Relaxed crystal structures

Bi4(P2Se6)3 (P-1), relaxed in r2SCAN+rVV10:
{"group": "P-1", "cell": {"a": 6.796, "b": 12.261, "c": 17.899, "alpha": 93.81, "beta": 90.43, "gamma": 91.58}, "sites": [["Bi", "2i", 0.0211, 0.1001, 0.1128], ["Bi", "2i", 0.0664, 0.4673, 0.8108], ["Bi", "2i", 0.4317, 0.9721, 0.3103], ["Bi", "2i", 0.4704, 0.6053, 0.6158], ["P", "2i", 0.0525, 0.1647, 0.7716], ["P", "2i", 0.0611, 0.4894, 0.4423], ["P", "2i", 0.0732, 0.8248, 0.113], ["P", "2i", 0.4278, 0.4131, 0.1512], ["P", "2i", 0.4308, 0.0792, 0.4872], ["P", "2i", 0.4523, 0.7468, 0.8197], ["Se", "2i", 0.1168, 0.9888, 0.7494], ["Se", "2i", 0.1203, 0.3179, 0.4193], ["Se", "2i", 0.1432, 0.6553, 0.0835], ["Se", "2i", 0.155, 0.3782, 0.0861], ["Se", "2i", 0.1593, 0.4362, 0.6271], ["Se", "2i", 0.1725, 0.7771, 0.3009], ["Se", "2i", 0.1651, 0.0294, 0.4216], ["Se", "2i", 0.1677, 0.1043, 0.9519], ["Se", "2i", 0.1986, 0.7008, 0.7463], ["Se", "2i", 0.3009, 0.1887, 0.244], ["Se", "2i", 0.3144, 0.2706, 0.779], ["Se", "2i", 0.3273, 0.9396, 0.114], ["Se", "2i", 0.3344, 0.5949, 0.446], ["Se", "2i", 0.3514, 0.8501, 0.5869], ["Se", "2i", 0.3552, 0.5102, 0.9203], ["Se", "2i", 0.3643, 0.1668, 0.5938], ["Se", "2i", 0.3753, 0.5095, 0.258], ["Se", "2i", 0.3886, 0.8322, 0.9267]]}

CsBi3Se5 (Pnma), relaxed in r2SCAN+rVV10:
{"group": "Pnma", "cell": {"a": 22.584, "b": 4.148, "c": 12.421}, "sites": [["Cs", "4c", 0.2124, 0.25, 0.0108], ["Bi", "4c", 0.0252, 0.25, 0.1369], ["Bi", "4c", 0.1237, 0.25, 0.6968], ["Bi", "4c", 0.4254, 0.25, 0.9078], ["Se", "4c", 0.0623, 0.25, 0.9151], ["Se", "4c", 0.1558, 0.25, 0.4733], ["Se", "4c", 0.3004, 0.25, 0.2541], ["Se", "4c", 0.387, 0.25, 0.695], ["Se", "4c", 0.4805, 0.25, 0.1392]]}

PrBi3Se6 (P21/m), relaxed in r2SCAN+rVV10:
{"group": "P2_1/m", "cell": {"a": 12.198, "b": 4.141, "c": 12.085, "beta": 108.05}, "sites": [["Pr", "2e", 0.1915, 0.25, 0.0417], ["Bi", "2e", 0.3377, 0.25, 0.4409], ["Bi", "2e", 0.5967, 0.25, 0.1505], ["Bi", "2e", 0.9729, 0.25, 0.6916], ["Se", "2e", 0.1194, 0.25, 0.4752], ["Se", "2e", 0.2445, 0.25, 0.8029], ["Se", "2e", 0.5749, 0.25, 0.3978], ["Se", "2e", 0.6085, 0.25, 0.9235], ["Se", "2e", 0.7727, 0.25, 0.7545], ["Se", "2e", 0.9668, 0.25, 0.1095]]}

PrBi3Se6 (P21/m), relaxed in r2SCAN+rVV10:
{"group": "P2_1/m", "cell": {"a": 11.686, "b": 4.176, "c": 11.514, "beta": 89.17}, "sites": [["Pr", "2e", 0.4857, 0.25, 0.1704], ["Bi", "2e", 0.007, 0.25, 0.3308], ["Bi", "2e", 0.6627, 0.75, 0.4489], ["Bi", "2e", 0.1619, 0.75, 0.0276], ["Se", "2e", 0.6214, 0.75, 0.0602], ["Se", "2e", 0.1239, 0.75, 0.4418], ["Se", "2e", 0.7194, 0.25, 0.296], ["Se", "2e", 0.2173, 0.25, 0.1912], ["Se", "2e", 0.4451, 0.75, 0.366], ["Se", "2e", 0.9483, 0.75, 0.1317]]}
